Relaxed structures: Fm-3m PtIn2(110) on Immm Rb2PtS2(011)

4 cells of PtIn2(110) on 5 of Rb2PtS2(011), with [1-11] along [51-1]; the film is strained by +0.8% and −4.6% in the plane and +2.3% along its normal. The learned potential PET-MAD placed the film on the substrate, for up to three pairs of terminations. DFT then relaxed up to 6 Å on each side of the interface, with the rest of the substrate held and the rest of the film rigid, and the same atoms of each slab alone.

The interface (48 In, 44 Pt, 40 Rb and 40 S atoms), relaxed in r2SCAN+rVV10:
172
Lattice="-9.1037 -6.0955 0 9.1037 -6.0955 0 0 0 50.4" pbc="T T F"
Rb -0.003 -10.524 7.486
Rb -5.465 -4.429 7.486
Rb -1.823 -4.429 7.486
Rb 1.818 -4.429 7.486
Rb 5.46 -4.429 7.486
S -5.467 -7.806 7.991
S -1.826 -7.806 7.991
S 1.816 -7.806 7.991
S 5.457 -7.806 7.991
S -0.005 -1.711 7.991
Pt -7.289 -6.911 9.223
Pt -3.648 -6.911 9.223
Pt -0.006 -6.911 9.223
Pt 3.635 -6.911 9.223
Pt 7.277 -6.911 9.223
S -0.006 -12.067 10.431
S -5.468 -5.971 10.431
S -1.827 -5.971 10.431
S 1.815 -5.971 10.431
S 5.456 -5.971 10.431
Rb -1.824 -9.305 11.049
Rb 1.817 -9.305 11.049
Rb -3.645 -3.21 11.049
Rb -0.004 -3.21 11.049
Rb 3.638 -3.21 11.049
Rb -7.283 -6.228 13.252
Rb -3.642 -6.228 13.252
Rb 0 -6.228 13.252
Rb 3.642 -6.228 13.252
Rb 7.283 -6.228 13.252
S -3.641 -9.562 13.823
S 0 -9.562 13.823
S 3.642 -9.562 13.823
S -1.821 -3.466 13.823
S 1.821 -3.466 13.823
Pt -1.821 -8.652 15.05
Pt 1.821 -8.652 15.05
Pt -3.642 -2.557 15.05
Pt 0 -2.557 15.05
Pt 3.642 -2.557 15.05
S -3.642 -7.743 16.276
S 0 -7.743 16.276
S 3.642 -7.743 16.276
S -1.821 -1.647 16.276
S 1.821 -1.647 16.276
Rb 0 -11.077 16.848
Rb -5.462 -4.981 16.848
Rb -1.821 -4.981 16.848
Rb 1.821 -4.981 16.848
Rb 5.462 -4.981 16.848
Rb -5.462 -7.997 19.085
Rb -1.821 -7.997 19.085
Rb 1.821 -7.997 19.085
Rb 5.462 -7.997 19.085
Rb 0 -1.902 19.085
S -7.283 -5.236 19.656
S -3.642 -5.236 19.656
S 0 -5.236 19.656
S 3.641 -5.236 19.656
S 7.283 -5.236 19.656
Pt 0 -10.422 20.883
Pt -5.462 -4.326 20.883
Pt -1.821 -4.326 20.883
Pt 1.821 -4.326 20.883
Pt 5.462 -4.326 20.883
S -1.821 -9.512 22.109
S 1.821 -9.512 22.109
S -3.642 -3.417 22.109
S 0 -3.417 22.109
S 3.642 -3.417 22.109
Rb -7.283 -6.75 22.681
Rb -3.642 -6.751 22.681
Rb 0 -6.751 22.681
Rb 3.642 -6.75 22.681
Rb 7.283 -6.75 22.681
Rb -0.013 -9.791 24.878
Rb -5.475 -3.675 24.92
Rb -1.811 -3.673 24.924
Rb 1.835 -3.693 24.883
Rb 5.463 -3.709 24.853
S 1.762 -6.997 25.427
S 5.458 -7.045 25.38
S 0.054 -0.91 25.418
S -5.417 -6.938 25.503
S -1.86 -6.932 25.509
Pt 3.639 -6.15 26.633
Pt 7.284 -6.153 26.624
Pt -7.284 -6.115 26.741
Pt -3.643 -6.091 26.842
Pt 0.001 -6.111 26.758
S -0.05 -11.375 27.924
S 1.875 -5.277 27.942
S 5.465 -5.294 27.856
S -5.511 -5.258 28.076
S -1.782 -5.256 28.087
Rb -1.873 -8.722 28.226
Rb 3.707 -2.618 28.236
Rb 1.711 -8.631 28.32
Rb 0.104 -2.526 28.332
Rb -3.652 -2.485 28.383
In -5.923 -5.111 31.081
In -1.464 -5.11 31.073
In -1.389 -11.2 31.237
In 3.087 -5.106 31.222
Pt -3.702 -9.65 31.478
Pt 0.896 -9.657 31.514
Pt 0.811 -3.56 31.523
In -1.392 -8.18 31.577
In 3.161 -8.148 31.564
Pt -3.694 -3.556 31.557
In 3.094 -2.082 31.575
In -1.448 -2.046 31.561
Pt -5.972 -6.471 33.643
Pt -1.424 -6.471 33.639
In -3.699 -8.018 33.7
In 0.858 -8.011 33.728
Pt 3.127 -6.479 33.688
Pt 7.683 -6.48 33.693
In 0.849 -1.913 33.734
In 0.857 -11.092 33.77
In 5.406 -7.999 33.76
In -3.698 -5.007 33.782
In 0.85 -4.999 33.772
In 5.405 -4.987 33.759
In -1.429 -11.028 35.993
Pt -3.698 -9.485 35.991
Pt 0.85 -9.499 35.999
In -5.976 -7.968 35.985
In -1.421 -7.967 35.982
In 3.131 -7.984 36.01
In -5.981 -4.945 35.974
In -1.417 -4.946 35.972
In 3.136 -4.934 35.991
Pt -3.699 -3.419 36.007
Pt 0.857 -3.406 36.001
In -1.424 -1.89 36.012
In 0.852 -11.009 38.279
In -3.698 -7.984 38.281
In 0.854 -7.984 38.281
In 5.405 -7.984 38.281
Pt -5.975 -6.449 38.28
Pt -1.423 -6.449 38.28
Pt 3.129 -6.449 38.28
Pt 7.681 -6.449 38.28
In -3.7 -4.914 38.279
In 0.852 -4.914 38.279
In 5.404 -4.914 38.279
In 0.854 -1.889 38.281
In -1.423 -11.023 40.572
Pt -3.7 -9.502 40.586
Pt 0.851 -9.502 40.586
In -5.977 -7.976 40.567
In -1.425 -7.976 40.567
In 3.127 -7.976 40.567
In -5.975 -4.928 40.572
In -1.423 -4.928 40.572
In 3.129 -4.928 40.572
Pt -3.701 -3.406 40.586
Pt 0.851 -3.406 40.586
In -1.425 -1.881 40.567
Pt -5.978 -6.454 42.791
Pt -1.426 -6.454 42.791
Pt 3.126 -6.454 42.791
Pt 7.677 -6.454 42.791
In 0.85 -11.029 42.945
In -3.702 -7.977 42.943
In 0.849 -7.977 42.943
In 5.401 -7.977 42.943
In -3.702 -4.933 42.945
In 0.85 -4.933 42.945
In 5.402 -4.933 42.945
In 0.849 -1.881 42.943

The strained slab of Fm-3m PtIn2(110) alone (48 In and 24 Pt atoms), relaxed in r2SCAN+rVV10:
72
Lattice="-9.1037 -6.0955 0 9.1037 -6.0955 0 0 0 25.6" pbc="T T F"
In -1.425 -11.043 7.028
In -5.977 -8.01 7.03
In -1.425 -8.01 7.03
In 3.127 -8.01 7.03
In -5.977 -4.947 7.028
In -1.425 -4.947 7.028
In 3.127 -4.947 7.028
In -1.425 -1.915 7.03
Pt -3.701 -9.526 7.18
Pt 0.851 -9.526 7.18
Pt -3.701 -3.431 7.18
Pt 0.851 -3.431 7.18
Pt -5.976 -6.477 9.332
Pt -1.424 -6.477 9.332
Pt 3.128 -6.477 9.332
Pt 7.679 -6.477 9.332
In 0.852 -11.061 9.406
In -3.7 -7.988 9.404
In 0.852 -7.988 9.404
In 5.404 -7.988 9.404
In -3.7 -4.965 9.406
In 0.852 -4.965 9.406
In 5.404 -4.965 9.406
In 0.852 -1.893 9.404
In -1.424 -11.053 11.659
Pt -3.699 -9.523 11.66
Pt 0.853 -9.523 11.66
In -5.975 -7.994 11.66
In -1.423 -7.994 11.66
In 3.129 -7.994 11.66
In -5.975 -4.958 11.659
In -1.423 -4.958 11.659
In 3.128 -4.958 11.659
Pt -3.699 -3.427 11.66
Pt 0.853 -3.427 11.66
In -1.423 -1.898 11.66
In 0.852 -11.035 13.945
In -3.698 -8.01 13.947
In 0.854 -8.01 13.947
In 5.406 -8.01 13.947
Pt -5.975 -6.475 13.946
Pt -1.423 -6.475 13.946
Pt 3.129 -6.475 13.946
Pt 7.681 -6.475 13.946
In -3.7 -4.94 13.945
In 0.852 -4.94 13.945
In 5.404 -4.94 13.945
In 0.854 -1.915 13.947
In -1.423 -11.049 16.238
In -5.977 -8.002 16.233
In -1.425 -8.002 16.233
In 3.127 -8.002 16.233
In -5.975 -4.954 16.238
In -1.423 -4.953 16.238
In 3.129 -4.954 16.238
In -1.425 -1.907 16.233
Pt -3.701 -9.527 16.252
Pt 0.851 -9.527 16.252
Pt -3.7 -3.432 16.252
Pt 0.851 -3.432 16.252
Pt -5.978 -6.479 18.457
Pt -1.426 -6.479 18.457
Pt 3.126 -6.479 18.457
Pt 7.677 -6.479 18.457
In 0.85 -11.055 18.61
In -3.702 -8.002 18.608
In 0.849 -8.002 18.608
In 5.401 -8.002 18.608
In -3.702 -4.959 18.61
In 0.85 -4.959 18.61
In 5.402 -4.959 18.61
In 0.849 -1.907 18.608
